Relaxed structures: P63/mmc Os(10-10) on Im-3m Fe(100)

2 cells of Os(10-10) on 3 of Fe(100), with [1-210] along [001]; the film is strained by +4.6% and −0.8% in the plane and −1.1% along its normal. The learned potential PET-MAD placed the film on the substrate, for up to three pairs of terminations. DFT then relaxed up to 6 Å on each side of the interface, with the rest of the substrate held and the rest of the film rigid, and the same atoms of each slab alone.

The interface (Fe27Os20), relaxed in r2SCAN+rVV10:
47
Lattice="2.855 0 0 0 8.5649 0 0 0 38.4" pbc="T T F"
Fe 0 0 7.641
Fe 0 2.855 7.641
Fe 0 5.71 7.641
Fe 1.427 1.427 9.068
Fe 1.427 4.282 9.068
Fe 1.427 7.137 9.068
Fe 0 0 10.496
Fe 0 2.855 10.496
Fe 0 5.71 10.496
Fe 1.427 1.427 11.923
Fe 1.427 4.282 11.923
Fe 1.427 7.137 11.923
Fe 0 0 13.351
Fe 0 2.855 13.351
Fe 0 5.71 13.351
Fe 1.427 1.456 14.789
Fe 1.427 4.256 14.789
Fe 1.427 7.139 14.754
Fe 0 0.05 16.181
Fe 0 5.665 16.181
Fe 0 2.858 16.294
Fe 1.427 7.141 17.477
Fe 1.427 1.416 17.714
Fe 1.427 4.302 17.714
Fe 0 5.924 19.002
Fe 0 8.361 19.003
Fe 0 2.86 19.219
Os 1.427 0.832 20.757
Os 1.427 4.894 20.758
Os 0 7.146 21.483
Os 0 2.864 21.67
Os 0 0.712 23.101
Os 0 5.017 23.101
Os 1.427 7.147 23.806
Os 1.427 2.865 23.897
Os 1.427 0.71 25.444
Os 1.427 5.019 25.445
Os 2.855 2.865 26.198
Os 2.855 7.147 26.198
Os 0 0.724 27.795
Os 0 5.006 27.795
Os 1.428 2.864 28.566
Os 1.428 7.147 28.566
Os 1.431 0.724 30.122
Os 1.431 5.006 30.122
Os 0.002 2.866 30.749
Os 0.002 7.149 30.749

The strained slab of P63/mmc Os(10-10) alone (Os20), relaxed in r2SCAN+rVV10:
20
Lattice="2.855 0 0 0 8.5649 0 0 0 23.04" pbc="T T F"
Os 1.424 0.718 6.591
Os 1.424 5 6.591
Os 2.852 2.859 7.244
Os 2.852 7.142 7.244
Os 2.853 0.718 8.803
Os 2.853 5 8.803
Os 1.425 2.859 9.556
Os 1.425 7.142 9.556
Os 1.425 0.718 11.15
Os 1.425 5 11.149
Os 2.852 2.859 11.894
Os 2.852 7.142 11.894
Os 2.852 0.718 13.491
Os 2.852 5 13.491
Os 1.425 2.859 14.262
Os 1.425 7.141 14.262
Os 1.428 0.718 15.818
Os 1.428 5 15.818
Os 2.854 2.861 16.445
Os 2.854 7.143 16.445
